Relaxed point defects in Na4TeO5 (P-1)

Each is one defect in a periodic cell, named by the atoms that it adds and removes. Nearby atoms may have rearranged, and its site needn't be the most stable one. Unless it was free, the lattice is the bulk crystal's, which may come from another functional.

Te in place of one O atom (Na40O49Te11, charge +5, atomic moments summing to 0.8 μB), loosely relaxed in r2SCAN+rVV10:
100
Lattice="7.4498 6.4339 5.0915 3.4967 -3.1833 10.467 8.4522 -7.9562 -0.2032" pbc="T T T"
Na 2.284 -1.486 0.784
Na 4.289 -3.734 1.487
O 6.522 -2.655 1.493
O 9.816 -7.443 1.896
Na 3.178 2.282 2.21
Na 3.446 -0.093 2.31
Na 5.558 -0.974 2.527
Te 7.276 -3.737 2.831
O 8.746 -2.318 2.958
O 3.55 -2.2 3.079
O 10.551 -4.268 3.352
Na 8.966 -6.098 3.547
O 5.483 -4.185 3.516
Na 6.028 2.06 3.551
Na 7.854 -0.417 3.986
O 9.931 0.61 3.992
O 4.259 0.6 4.168
O 11.328 -1.757 4.32
Na 2.096 -0.626 4.32
Te 6.942 4.856 4.519
O 13.791 -4.057 4.564
Te 9.842 -3.009 4.568
O 5.792 -1.677 4.613
O 8.086 -3.958 4.731
Te 4.253 -2.955 4.698
Na 11.604 -5.62 5.014
Na 8.585 2.194 5.078
O 12.383 0.837 5.279
O 9.458 -7.142 5.405
O 6.679 0.871 5.427
O 14.786 -1.553 5.485
O 9.132 -1.494 5.607
Te 10.748 -0.079 5.557
O 3.52 -1.501 5.825
Te 5.089 -0.083 5.757
O 10.52 -3.873 6.074
Na 12.682 -2.81 6.107
O 7.756 4.098 6.076
O 5.025 -3.844 6.174
Na 7.014 -2.651 6.295
O 12.608 -6.805 6.636
Na 8.744 -5.322 6.582
O 9.859 1.159 6.673
Na 5.989 2.729 6.708
O 11.489 -1.022 7.032
Na 13.588 -0.197 7.061
Na 10.663 -7.857 7.227
O 5.834 -0.958 7.273
Na 7.808 0.267 7.378
Na 15.436 -2.432 7.525
Na 9.747 -2.323 7.653
Na 4.082 -2.42 7.829
Na 11.706 -5.001 8.018
Na 5.919 -5.011 8.069
O 13.651 -3.75 8.113
O 7.871 -3.707 8.109
Na 8.879 3.05 8.087
Na 13.442 -7.443 8.683
O 9.684 -5.82 8.704
Na 10.613 0.454 8.697
O 6.905 2.09 8.728
Na 12.471 -2.085 9.118
Na 6.76 -1.968 9.208
O 14.529 -0.913 9.152
O 11.61 -8.912 9.271
O 8.853 -1.001 9.31
Te 14.45 -4.611 9.629
Te 8.71 -4.479 9.554
O 16 -3.268 9.575
O 10.309 -3.346 9.664
O 4.682 -3.335 9.821
O 12.845 -5.578 9.925
O 10.177 2.376 9.899
O 7.379 -5.638 10.123
Na 10.417 -7.271 10.198
Na 13.239 0.645 10.271
Na 7.892 0.867 10.329
O 11.277 -0.729 10.546
Te 12.516 -9.825 10.729
Te 15.299 -1.696 10.75
O 5.606 -0.769 10.726
O 13.755 -3.03 10.809
O 8.155 -3.185 10.938
Te 9.687 -1.672 10.878
O 15.239 -5.38 11.218
Na 11.675 -4.267 11.31
Na 17.29 -4.309 11.264
Na 13.511 -6.764 11.659
Na 10.605 1.163 11.849
O 14.401 -0.428 11.859
O 8.741 -0.475 11.979
O 10.464 -2.585 12.35
O 16.094 -2.553 12.271
Na 12.443 -1.408 12.498
Na 14.347 -3.92 12.8
Na 16.154 -6.357 13.231
O 9.76 2.606 13.465
Na 15.21 -1.096 13.881
O 11.427 0.467 13.891
Na 17.038 -3.628 14.23

Te in place of one O atom (Na40O49Te11, charge -1, atomic moments summing to 0.8 μB), loosely relaxed in r2SCAN+rVV10:
100
Lattice="7.4498 6.4339 5.0915 3.4967 -3.1833 10.467 8.4522 -7.9562 -0.2032" pbc="T T T"
Na 2.407 -1.137 1.059
O 8.152 -5.138 1.351
Na 3.996 -3.589 1.475
Na 5.971 -5.263 1.685
O 9.709 -7.376 1.836
Na 3.226 1.732 2.174
Na 5.068 -0.801 2.527
Na 7.016 -3.193 2.988
O 9.019 -2.172 2.969
O 3.266 -2.117 3.128
Na 8.997 -5.778 3.449
O 10.718 -4.264 3.407
O 5.029 -4.133 3.498
Na 6.023 2.114 3.568
Na 7.772 -0.43 3.926
O 9.773 0.66 3.953
Na 2.096 -0.434 4.132
O 4.206 0.681 4.15
O 11.323 -1.655 4.393
Te 9.82 -2.991 4.511
O 5.68 -1.636 4.543
Te 7.024 4.96 4.495
O 13.865 -3.933 4.641
Te 4.086 -2.976 4.642
O 8.218 -3.955 4.827
Na 11.669 -5.5 5.025
Na 8.698 2.352 5.006
O 12.142 0.919 5.155
Na 6.269 -5.125 5.325
O 9.53 -7.02 5.445
O 14.864 -1.436 5.445
O 6.627 0.885 5.412
Te 10.581 -0.053 5.535
O 9.047 -1.438 5.636
Te 5.025 -0.081 5.706
O 3.438 -1.413 5.805
O 7.858 4.147 6.021
O 10.632 -3.737 6.083
O 4.912 -3.703 6.214
Na 12.737 -2.519 6.205
Na 7.028 -2.596 6.271
O 12.596 -6.791 6.632
Na 8.86 -5.194 6.665
O 9.72 1.229 6.666
Na 6.015 2.731 6.692
O 11.332 -0.894 7.024
O 5.8 -0.956 7.224
Na 10.666 -7.835 7.282
Na 15.522 -2.587 7.442
Na 7.788 0.238 7.385
Na 9.681 -2.34 7.694
Na 4.024 -2.37 7.807
Na 11.652 -5.027 7.942
O 13.595 -3.893 8.108
Na 5.913 -4.951 8.215
Na 8.773 2.993 8.18
O 7.928 -3.784 8.272
Te 13.954 -0.679 8.616
Na 13.461 -7.496 8.659
O 9.629 -5.892 8.679
O 6.799 1.953 8.742
Na 10.796 0.476 8.765
O 11.622 -8.929 9.207
Na 6.726 -2.101 9.24
Na 12.151 -2.499 9.326
O 8.759 -0.987 9.335
O 15.995 -3.515 9.479
Te 14.4 -4.676 9.675
O 10.203 -3.352 9.746
Te 8.701 -4.669 9.798
O 4.663 -3.328 9.78
O 12.779 -5.699 9.925
O 10.011 2.39 10.011
O 7.088 -5.604 10.078
Na 10.897 -6.95 10.177
Na 7.688 0.724 10.386
O 11.129 -0.824 10.625
O 5.61 -0.802 10.687
Te 12.439 -9.691 10.771
O 13.596 -3.299 10.857
Te 9.531 -1.741 10.922
Te 15.36 -1.6 10.878
O 7.993 -3.094 10.989
O 15.204 -5.483 11.251
Na 17.203 -4.316 11.274
O 9.484 -5.476 11.37
Na 11.595 -4.371 11.462
Na 13.432 -6.837 11.808
Na 10.578 1.133 11.81
O 8.654 -0.471 12.031
O 14.433 -0.272 11.975
O 10.329 -2.625 12.435
O 16.143 -2.529 12.395
Na 12.432 -1.434 12.404
Na 14.314 -3.968 12.836
Na 16.174 -6.483 13.204
O 9.725 2.638 13.443
O 11.374 0.497 13.832
Na 15.194 -1.015 13.915
Na 16.982 -3.581 14.312

Te in place of one Na atom (Na39O50Te11, charge +3), loosely relaxed in r2SCAN+rVV10:
100
Lattice="7.4498 6.4339 5.0915 3.4967 -3.1833 10.467 8.4522 -7.9562 -0.2032" pbc="T T T"
Na 2.48 -1.07 0.986
Na 4.251 -3.665 1.436
O 8.028 -5.314 1.467
Na 3.247 1.927 2.121
O 10.001 -7.52 2.322
Na 5.19 -0.761 2.494
Na 7.019 -3.268 2.886
O 9.007 -2.146 2.967
O 3.405 -2.122 3.126
O 10.694 -4.272 3.39
Na 8.825 -5.793 3.52
O 5.057 -4.288 3.489
Na 6.117 2.164 3.517
Na 7.859 -0.376 3.948
O 9.905 0.707 4
Te 2.148 -0.457 4.084
O 3.837 0.529 4.165
O 11.355 -1.656 4.405
Te 9.79 -2.997 4.498
Te 4.184 -3.109 4.65
O 5.637 -1.666 4.585
Te 7.006 4.931 4.566
O 13.856 -3.967 4.671
O 8.185 -3.979 4.78
Na 11.812 -5.37 5.025
Na 9.099 2.596 5.021
Na 6.046 -5.554 5.112
O 9.531 -7.217 5.228
O 6.454 0.848 5.314
O 12.304 0.895 5.289
O 14.819 -1.362 5.572
Te 10.689 -0.063 5.574
O 9.113 -1.404 5.658
Te 5.015 -0.193 5.834
O 3.464 -1.486 5.868
O 10.588 -3.761 6.065
Na 12.622 -2.652 6.124
O 7.835 4.238 6.133
O 4.969 -3.825 6.209
Na 7.054 -2.712 6.282
O 12.547 -6.848 6.617
Na 8.814 -5.213 6.625
O 9.79 1.211 6.685
Na 6.019 2.731 6.701
O 11.46 -0.929 7.102
Na 13.446 0.229 7.196
O 5.828 -1.007 7.312
Na 7.843 0.176 7.294
Na 10.54 -7.682 7.36
Na 15.293 -2.362 7.546
Na 9.695 -2.328 7.687
Na 4.05 -2.443 7.838
Na 8.814 2.983 8.033
Na 5.994 -4.982 8.12
Na 11.535 -4.819 8.096
O 13.568 -3.758 8.138
O 7.934 -3.75 8.266
Na 13.432 -7.433 8.685
O 9.609 -5.878 8.672
Na 10.62 0.511 8.725
O 6.805 2.076 8.735
O 11.513 -8.849 9.142
Na 12.377 -2 9.119
O 14.512 -0.902 9.163
Na 6.782 -2.019 9.28
O 8.802 -0.903 9.312
O 15.86 -3.285 9.584
Te 14.335 -4.645 9.652
O 10.277 -3.263 9.707
Te 8.72 -4.61 9.788
O 4.603 -3.238 9.913
O 12.741 -5.608 9.957
O 9.998 2.445 9.997
O 7.117 -5.596 10.071
Na 10.565 -7.084 10.325
Na 7.891 0.921 10.349
Te 12.271 -9.627 10.644
O 11.217 -0.706 10.589
Te 15.196 -1.729 10.729
O 13.663 -3 10.842
O 5.472 -0.821 10.774
Te 9.612 -1.673 10.87
O 8.045 -3.028 10.969
O 15.158 -5.367 11.221
Na 17.217 -4.285 11.308
O 9.514 -5.372 11.364
Na 11.574 -4.256 11.416
Na 13.373 -6.807 11.825
O 14.441 -0.386 11.822
Na 10.591 1.148 11.862
O 8.724 -0.4 11.991
O 16.066 -2.511 12.223
O 10.381 -2.531 12.411
Na 12.411 -1.4 12.471
Na 14.248 -3.933 12.853
Na 16.144 -6.435 13.227
O 9.731 2.66 13.547
Na 15.235 -1.045 13.897
O 11.434 0.55 13.912
Na 16.897 -3.591 14.27

Te in place of one Na atom (Na39O50Te11, charge +2, atomic moments summing to 0.8 μB), loosely relaxed in r2SCAN+rVV10:
100
Lattice="7.4498 6.4339 5.0915 3.4967 -3.1833 10.467 8.4522 -7.9562 -0.2032" pbc="T T T"
Na 2.431 -1.047 0.974
Na 4.253 -3.663 1.441
O 7.972 -5.159 1.477
Na 3.23 1.916 2.101
O 10.107 -7.571 2.431
Na 5.189 -0.761 2.502
Na 7.049 -3.331 2.844
O 9.002 -2.138 2.974
O 3.412 -2.099 3.161
O 10.69 -4.267 3.382
Na 8.842 -5.809 3.497
O 5.058 -4.286 3.491
Na 6.127 2.154 3.525
Na 7.851 -0.389 3.949
O 9.887 0.707 4.001
Te 2.19 -0.501 4.175
O 3.9 0.501 4.229
O 11.344 -1.654 4.4
Te 9.792 -2.996 4.496
Te 6.984 4.948 4.546
O 13.847 -4.023 4.628
O 5.671 -1.68 4.597
Te 4.211 -3.11 4.675
O 8.193 -3.985 4.782
Na 11.85 -5.355 5.011
Na 9.066 2.6 5.022
Na 6.07 -5.548 5.11
O 9.507 -7.187 5.271
O 6.497 0.841 5.34
O 12.291 0.896 5.272
O 14.675 -1.49 5.486
Te 10.683 -0.064 5.567
O 9.111 -1.405 5.664
O 3.533 -1.516 5.924
Te 5.052 -0.195 5.857
O 10.594 -3.761 6.062
Na 12.651 -2.645 6.087
O 7.823 4.219 6.124
O 4.995 -3.847 6.221
Na 7.07 -2.722 6.295
O 12.569 -6.85 6.632
Na 8.809 -5.217 6.627
O 9.797 1.217 6.684
Na 6.036 2.755 6.688
O 11.458 -0.926 7.096
Na 13.468 0.203 7.143
O 5.87 -1.005 7.334
Na 7.861 0.185 7.315
Na 10.55 -7.692 7.38
Na 15.324 -2.342 7.504
Na 9.7 -2.33 7.685
Na 4.029 -2.442 7.865
Na 8.816 3.004 8.025
Na 11.537 -4.814 8.079
O 13.57 -3.739 8.126
Na 5.924 -4.915 8.19
O 7.93 -3.748 8.268
Na 13.419 -7.415 8.689
O 9.602 -5.87 8.669
Na 10.616 0.518 8.726
O 6.806 2.09 8.731
Na 12.385 -1.99 9.101
O 11.522 -8.834 9.168
O 14.516 -0.897 9.156
Na 6.753 -2.024 9.286
O 8.801 -0.909 9.307
Te 14.332 -4.628 9.639
O 15.859 -3.273 9.572
O 10.272 -3.263 9.704
Te 8.71 -4.608 9.789
O 4.593 -3.353 9.797
O 12.729 -5.575 9.944
O 10.017 2.454 10
O 7.114 -5.594 10.084
Na 10.559 -7.065 10.309
Na 7.779 0.853 10.361
O 11.213 -0.71 10.579
Te 12.298 -9.578 10.703
Te 15.202 -1.714 10.733
O 5.518 -0.708 10.727
O 13.664 -2.987 10.835
Te 9.61 -1.676 10.867
O 8.044 -3.028 10.966
O 15.141 -5.355 11.213
Na 17.207 -4.312 11.319
O 9.51 -5.363 11.363
Na 11.572 -4.25 11.416
Na 13.345 -6.777 11.817
O 14.43 -0.383 11.826
Na 10.573 1.141 11.867
O 8.716 -0.417 11.989
O 16.061 -2.514 12.226
O 10.381 -2.537 12.406
Na 12.389 -1.357 12.485
Na 14.25 -3.925 12.852
Na 16.152 -6.461 13.213
O 9.696 2.625 13.476
Na 15.214 -1.035 13.896
O 11.394 0.507 13.903
Na 16.927 -3.614 14.272
